Relaxed structures: P63mc MoN(10-10) on I-4 ZnGa2Te4(100)

2 cells of MoN(10-10) on 1 of ZnGa2Te4(100), with [1-210] along [010]; the film is strained by +4.9% and +4.3% in the plane and −3.0% along its normal. The learned potential PET-MAD placed the film on the substrate, for up to three pairs of terminations. DFT then relaxed up to 6 Å on each side of the interface, with the rest of the substrate held and the rest of the film rigid, and the same atoms of each slab alone.

The interface (16 Ga, 48 Mo, 48 N, 32 Te and 8 Zn atoms), relaxed in r2SCAN+rVV10:
152
Lattice="5.9775 0 0 0 11.8225 0 0 0 51.84" pbc="T T F"
Te 4.536 7.309 6.687
Te 1.435 10.416 6.775
Ga 5.94 8.798 8.194
Zn 3.367 6.391 8.71
Ga 2.614 11.374 8.777
Te 1.415 1.615 9.78
Te 4.578 4.334 9.801
Te 1.5 7.566 10.041
Te 4.485 10.184 10.038
Zn 0.006 0.038 11.424
Ga 3.004 2.971 11.42
Ga 0.007 5.898 11.412
Te 4.397 7.489 12.811
Te 1.596 10.245 12.827
Te 4.569 1.577 13.014
Te 1.393 4.334 12.998
Ga 2.989 0 14.407
Zn 2.989 5.911 14.407
Ga 0 8.867 14.407
Te 1.409 1.577 15.8
Te 4.585 4.334 15.816
Te 1.58 7.489 16.003
Te 4.381 10.245 15.987
Zn 0 0 17.396
Ga 2.989 2.956 17.396
Ga 0 5.911 17.396
Te 4.397 7.489 18.788
Te 1.596 10.245 18.804
Te 4.569 1.577 18.992
Te 1.393 4.334 18.976
Ga 2.989 0 20.384
Zn 2.989 5.911 20.384
Ga 0 8.867 20.384
Te 1.409 1.577 21.777
Te 4.585 4.334 21.793
Te 1.58 7.489 21.981
Te 4.381 10.245 21.965
Zn 0 0 23.373
Ga 2.989 2.956 23.373
Ga 0 5.911 23.373
Te 4.397 7.489 24.766
Te 1.596 10.245 24.782
Te 4.569 1.577 24.969
Te 1.393 4.334 24.953
Ga 2.924 0.054 26.326
Ga 5.935 8.881 26.293
Zn 3.06 5.893 26.472
Te 1.536 7.61 27.877
Te 4.351 10.234 27.882
Te 1.933 1.748 27.968
Te 4.748 4.532 28.158
Zn 5.929 0.327 28.276
Ga 0.261 6.364 29.913
Te 3.721 7.406 30.33
Ga 3.548 4.413 30.397
Te 5.042 1.348 30.556
N 2.259 4.252 31.841
N 5.03 4.363 31.873
N 5.162 10.136 32.048
N 2.168 10.322 32.023
Mo 0.563 2.841 32.635
Mo 0.591 5.726 32.6
Mo 3.458 8.909 32.585
Mo 0.45 11.567 32.596
Mo 3.732 2.864 32.726
Mo 3.74 5.825 32.719
Mo 3.698 11.661 32.711
Mo 0.712 8.829 32.752
N 2.155 1.367 33.147
N 2.136 7.238 33.204
N 5.223 7.301 33.264
N 5.189 1.351 33.394
N 0.726 4.351 34.167
N 3.719 4.255 34.252
N 3.718 10.185 34.291
N 0.744 10.271 34.285
Mo 2.1 2.845 34.876
Mo 5.332 2.799 34.942
Mo 2.284 5.822 34.938
Mo 5.147 5.783 34.895
Mo 2.173 8.761 34.934
Mo 5.126 11.684 34.931
Mo 5.334 8.701 34.993
Mo 2.335 11.751 34.983
N 0.725 1.279 35.742
N 3.717 1.477 35.744
N 0.722 7.162 35.734
N 3.723 7.362 35.733
N 2.178 4.296 36.601
N 5.189 4.342 36.599
N 2.192 10.219 36.623
N 5.173 10.214 36.623
Mo 0.643 2.827 37.29
Mo 3.7 5.798 37.282
Mo 0.643 8.738 37.29
Mo 3.7 11.709 37.282
Mo 3.713 2.843 37.502
Mo 0.644 5.782 37.497
Mo 3.713 8.754 37.502
Mo 0.644 11.693 37.497
N 5.165 1.346 38.173
N 2.176 1.365 38.155
N 2.176 7.277 38.155
N 5.165 7.257 38.173
N 0.682 4.203 39.025
N 3.692 4.428 39.03
N 0.682 10.114 39.025
N 3.692 10.339 39.03
Mo 2.351 2.837 39.794
Mo 5.022 2.836 39.81
Mo 2.029 5.792 39.789
Mo 5.336 5.791 39.811
Mo 2.351 8.749 39.794
Mo 5.022 8.747 39.81
Mo 2.029 11.703 39.789
Mo 5.336 11.702 39.811
N 3.677 1.259 40.584
N 0.694 1.457 40.585
N 3.677 7.17 40.584
N 0.694 7.368 40.585
N 5.187 4.271 41.461
N 2.198 4.357 41.453
N 5.187 10.183 41.461
N 2.198 10.268 41.453
Mo 3.613 2.846 42.182
Mo 0.633 5.794 42.177
Mo 3.613 8.757 42.182
Mo 0.633 11.705 42.177
Mo 0.767 2.901 42.279
Mo 3.747 5.736 42.276
Mo 0.767 8.812 42.279
Mo 3.747 11.647 42.276
N 2.194 1.326 42.939
N 5.184 1.399 42.94
N 2.194 7.237 42.939
N 5.184 7.311 42.94
N 3.698 4.276 44.05
N 3.698 10.188 44.05
N 0.711 4.349 44.06
N 0.711 10.26 44.06
Mo 2.327 0.024 44.482
Mo 5.1 0.008 44.471
Mo 2.108 2.707 44.476
Mo 5.307 2.693 44.485
Mo 2.327 5.935 44.482
Mo 5.1 5.919 44.471
Mo 2.108 8.618 44.476
Mo 5.307 8.604 44.485
N 0.712 1.28 45.187
N 3.703 1.44 45.187
N 0.712 7.191 45.187
N 3.703 7.351 45.187

The strained slab of P63mc MoN(10-10) alone (48 Mo and 48 N atoms), relaxed in r2SCAN+rVV10:
96
Lattice="5.9775 0 0 0 11.8225 0 0 0 26.88" pbc="T T F"
N 2.22 4.343 6.854
N 5.211 4.26 6.852
N 5.211 10.172 6.852
N 2.22 10.255 6.855
Mo 3.517 2.967 7.54
Mo 0.535 5.63 7.534
Mo 3.517 8.878 7.54
Mo 0.535 11.541 7.534
Mo 0.787 2.888 7.588
Mo 3.769 5.709 7.594
Mo 0.787 8.8 7.588
Mo 3.769 11.62 7.594
N 2.213 1.286 7.977
N 5.2 1.399 7.96
N 2.213 7.198 7.977
N 5.2 7.31 7.96
N 3.77 4.239 9.101
N 0.785 4.366 9.1
N 3.77 10.15 9.101
N 0.785 10.277 9.1
Mo 2.204 2.82 9.797
Mo 5.335 2.789 9.815
Mo 2.345 5.812 9.826
Mo 5.202 5.783 9.79
Mo 2.204 8.732 9.797
Mo 5.335 8.7 9.815
Mo 2.345 11.723 9.826
Mo 5.202 11.694 9.79
N 0.757 1.239 10.584
N 3.76 1.459 10.581
N 0.757 7.15 10.584
N 3.76 7.37 10.581
N 5.198 4.317 11.431
N 5.198 10.228 11.431
N 2.209 4.276 11.454
N 2.209 10.187 11.454
Mo 0.652 2.816 12.137
Mo 3.709 5.787 12.129
Mo 0.652 8.727 12.137
Mo 3.709 11.698 12.129
Mo 3.722 2.832 12.35
Mo 0.653 5.771 12.344
Mo 3.722 8.743 12.35
Mo 0.653 11.682 12.344
N 5.174 1.335 13.02
N 2.185 1.355 13.003
N 5.174 7.246 13.02
N 2.185 7.266 13.003
N 0.691 4.192 13.872
N 3.701 4.417 13.877
N 0.691 10.103 13.872
N 3.701 10.328 13.877
Mo 2.36 2.827 14.642
Mo 2.038 5.781 14.637
Mo 2.36 8.738 14.642
Mo 2.038 11.693 14.637
Mo 5.031 2.825 14.658
Mo 5.345 5.78 14.659
Mo 5.031 8.736 14.658
Mo 5.345 11.691 14.659
N 3.686 1.248 15.432
N 0.703 1.446 15.433
N 3.686 7.16 15.432
N 0.703 7.357 15.433
N 2.207 4.346 16.3
N 5.196 4.261 16.308
N 5.196 10.172 16.308
N 2.207 10.257 16.3
Mo 3.622 2.835 17.029
Mo 0.642 5.783 17.024
Mo 3.622 8.746 17.029
Mo 0.642 11.694 17.024
Mo 0.776 2.89 17.126
Mo 3.755 5.725 17.123
Mo 0.776 8.801 17.126
Mo 3.755 11.637 17.123
N 2.203 1.315 17.787
N 5.192 1.389 17.788
N 2.203 7.226 17.787
N 5.192 7.3 17.788
N 0.719 4.338 18.907
N 3.707 4.265 18.897
N 0.719 10.25 18.907
N 3.707 10.177 18.897
Mo 2.336 0.013 19.329
Mo 2.117 2.696 19.324
Mo 5.316 2.682 19.333
Mo 2.336 5.924 19.329
Mo 5.109 5.908 19.318
Mo 2.117 8.607 19.324
Mo 5.316 8.593 19.333
Mo 5.109 11.82 19.318
N 0.721 1.269 20.035
N 3.712 1.429 20.034
N 0.721 7.18 20.035
N 3.712 7.34 20.034

The interface (16 Ga, 48 Mo, 48 N, 32 Te and 8 Zn atoms), relaxed in r2SCAN+rVV10:
152
Lattice="5.9775 0 0 0 11.8225 0 0 0 51.84" pbc="T T F"
Te 4.536 7.309 6.695
Te 1.435 10.416 6.782
Ga 5.94 8.798 8.201
Zn 3.367 6.391 8.717
Ga 2.614 11.374 8.784
Te 1.415 1.615 9.787
Te 4.578 4.334 9.808
Te 1.5 7.566 10.049
Te 4.485 10.184 10.045
Zn 0.006 0.038 11.431
Ga 3.004 2.971 11.427
Ga 0.007 5.898 11.419
Te 4.397 7.489 12.818
Te 1.596 10.245 12.834
Te 4.569 1.577 13.022
Te 1.393 4.334 13.006
Ga 2.989 0 14.414
Zn 2.989 5.911 14.414
Ga 0 8.867 14.414
Te 1.409 1.577 15.807
Te 4.585 4.334 15.823
Te 1.58 7.489 16.01
Te 4.381 10.245 15.995
Zn 0 0 17.403
Ga 2.989 2.956 17.403
Ga 0 5.911 17.403
Te 4.397 7.489 18.796
Te 1.596 10.245 18.812
Te 4.569 1.577 18.999
Te 1.393 4.334 18.983
Ga 2.989 0 20.392
Zn 2.989 5.911 20.392
Ga 0 8.867 20.392
Te 1.409 1.577 21.785
Te 4.585 4.334 21.8
Te 1.58 7.489 21.988
Te 4.381 10.245 21.972
Zn 0 0 23.381
Ga 2.989 2.956 23.381
Ga 0 5.911 23.381
Te 4.397 7.489 24.773
Te 1.596 10.245 24.789
Te 4.569 1.577 24.977
Te 1.393 4.334 24.961
Ga 2.921 0.056 26.336
Ga 5.938 8.876 26.308
Zn 3.055 5.901 26.484
Te 1.572 7.645 27.89
Te 4.358 10.248 27.897
Te 1.939 1.76 27.985
Te 4.798 4.56 28.123
Zn 5.912 0.365 28.249
Ga 0.331 6.382 29.933
Te 3.805 7.409 30.346
Ga 3.726 4.289 30.406
Te 4.972 1.347 30.564
N 2.347 4.238 31.819
N 5.118 4.341 31.899
N 2.203 10.207 32.001
N 5.205 10.206 32.017
Mo 0.506 2.829 32.648
Mo 0.81 5.734 32.598
Mo 3.516 11.526 32.595
Mo 3.588 5.769 32.709
Mo 3.753 8.766 32.712
Mo 0.517 8.861 32.678
Mo 0.768 11.621 32.711
Mo 3.817 2.822 32.751
N 2.171 1.4 33.136
N 5.244 7.21 33.24
N 2.166 7.319 33.214
N 5.21 1.306 33.412
N 0.758 4.305 34.15
N 3.732 4.323 34.24
N 0.75 10.186 34.243
N 3.735 10.302 34.26
Mo 5.249 2.877 34.895
Mo 2.166 5.753 34.876
Mo 5.19 8.773 34.908
Mo 2.211 11.676 34.882
Mo 2.217 2.784 34.964
Mo 5.279 5.831 34.951
Mo 2.253 8.673 35.002
Mo 5.261 11.757 35.034
N 3.717 1.338 35.749
N 3.729 7.243 35.742
N 0.742 7.277 35.73
N 0.743 1.381 35.757
N 5.209 4.223 36.607
N 2.196 4.412 36.594
N 5.189 10.094 36.625
N 2.205 10.351 36.608
Mo 0.876 2.837 37.381
Mo 3.547 2.836 37.397
Mo 0.554 5.792 37.376
Mo 3.86 5.79 37.398
Mo 0.876 8.748 37.381
Mo 3.547 8.747 37.397
Mo 0.554 11.703 37.376
Mo 3.86 11.702 37.398
N 2.192 1.247 38.166
N 5.203 1.471 38.16
N 2.192 7.159 38.166
N 5.203 7.382 38.16
N 0.702 4.306 39.019
N 3.69 4.314 39.035
N 0.702 10.217 39.019
N 3.69 10.225 39.035
Mo 2.156 2.827 39.694
Mo 5.213 5.797 39.686
Mo 2.156 8.738 39.694
Mo 5.213 11.709 39.686
Mo 5.227 2.843 39.907
Mo 2.158 5.782 39.901
Mo 5.227 8.754 39.907
Mo 2.158 11.693 39.901
N 0.7 1.357 40.59
N 3.688 1.356 40.577
N 0.7 7.268 40.59
N 3.688 7.267 40.577
N 2.182 4.215 41.454
N 5.179 4.412 41.454
N 2.182 10.126 41.454
N 5.179 10.323 41.454
Mo 0.568 2.863 42.215
Mo 3.796 2.878 42.215
Mo 0.803 5.753 42.219
Mo 3.553 5.772 42.197
Mo 0.568 8.775 42.215
Mo 3.796 8.789 42.215
Mo 0.803 11.664 42.219
Mo 3.553 11.683 42.197
N 5.17 1.276 42.937
N 2.187 1.442 42.936
N 5.17 7.187 42.937
N 2.187 7.353 42.936
N 0.69 4.288 44.074
N 3.679 4.329 44.091
N 0.69 10.199 44.074
N 3.679 10.241 44.091
Mo 5.128 2.745 44.434
Mo 2.148 5.879 44.429
Mo 5.128 8.656 44.434
Mo 2.148 11.79 44.429
Mo 5.259 0.06 44.525
Mo 2.271 2.652 44.526
Mo 5.259 5.971 44.525
Mo 2.271 8.564 44.526
N 3.698 1.302 45.187
N 0.711 1.405 45.186
N 3.698 7.214 45.187
N 0.711 7.316 45.186

The strained slab of P63mc MoN(10-10) alone (48 Mo and 48 N atoms), relaxed in r2SCAN+rVV10:
96
Lattice="5.9775 0 0 0 11.8225 0 0 0 26.88" pbc="T T F"
N 2.173 4.227 6.852
N 5.16 4.267 6.853
N 2.173 10.139 6.852
N 5.16 10.178 6.853
Mo 0.55 2.878 7.571
Mo 3.803 2.879 7.567
Mo 0.808 5.615 7.571
Mo 3.531 5.616 7.566
Mo 0.55 8.79 7.571
Mo 3.803 8.79 7.567
Mo 0.808 11.527 7.571
Mo 3.531 11.527 7.566
N 5.16 1.241 7.958
N 2.171 1.342 7.958
N 5.16 7.152 7.958
N 2.171 7.253 7.958
N 0.682 4.241 9.096
N 3.671 4.252 9.094
N 0.682 10.153 9.096
N 3.671 10.163 9.094
Mo 2.176 2.712 9.822
Mo 5.157 2.78 9.772
Mo 2.178 5.715 9.771
Mo 5.157 5.784 9.822
Mo 2.176 8.623 9.822
Mo 5.157 8.691 9.772
Mo 2.178 11.627 9.771
Mo 5.157 11.695 9.822
N 0.682 1.292 10.579
N 3.67 1.289 10.587
N 0.682 7.203 10.579
N 3.67 7.2 10.587
N 5.158 4.128 11.45
N 2.175 4.369 11.45
N 5.158 10.039 11.45
N 2.175 10.28 11.45
Mo 0.842 2.771 12.227
Mo 3.513 2.77 12.243
Mo 0.52 5.726 12.222
Mo 3.826 5.725 12.244
Mo 0.842 8.683 12.227
Mo 3.513 8.681 12.243
Mo 0.52 11.637 12.222
Mo 3.826 11.636 12.244
N 2.159 1.182 13.012
N 5.168 1.405 13.006
N 2.159 7.093 13.012
N 5.168 7.317 13.006
N 0.668 4.24 13.865
N 3.656 4.248 13.881
N 0.668 10.152 13.865
N 3.656 10.159 13.881
Mo 2.122 2.761 14.54
Mo 5.179 5.732 14.532
Mo 2.122 8.672 14.54
Mo 5.179 11.643 14.532
Mo 2.123 5.716 14.747
Mo 2.123 11.627 14.747
Mo 5.193 2.777 14.753
Mo 5.193 8.688 14.753
N 0.666 1.291 15.436
N 3.654 1.29 15.423
N 0.666 7.203 15.436
N 3.654 7.202 15.423
N 2.148 4.15 16.3
N 5.145 4.346 16.3
N 2.148 10.061 16.3
N 5.145 10.257 16.3
Mo 3.519 5.706 17.044
Mo 3.519 11.617 17.044
Mo 0.534 2.798 17.061
Mo 3.762 2.812 17.061
Mo 0.769 5.687 17.066
Mo 0.534 8.709 17.061
Mo 3.762 8.723 17.061
Mo 0.769 11.598 17.066
N 5.136 1.211 17.783
N 2.152 1.376 17.782
N 5.136 7.122 17.783
N 2.152 7.287 17.782
N 0.656 4.223 18.921
N 3.645 4.264 18.938
N 0.656 10.134 18.921
N 3.645 10.175 18.938
Mo 5.094 2.68 19.28
Mo 2.114 5.814 19.276
Mo 5.094 8.591 19.28
Mo 2.114 11.725 19.276
Mo 2.237 2.587 19.372
Mo 5.225 5.905 19.371
Mo 2.237 8.498 19.372
Mo 5.225 11.817 19.371
N 3.664 1.237 20.033
N 0.677 1.339 20.032
N 3.664 7.148 20.033
N 0.677 7.25 20.032
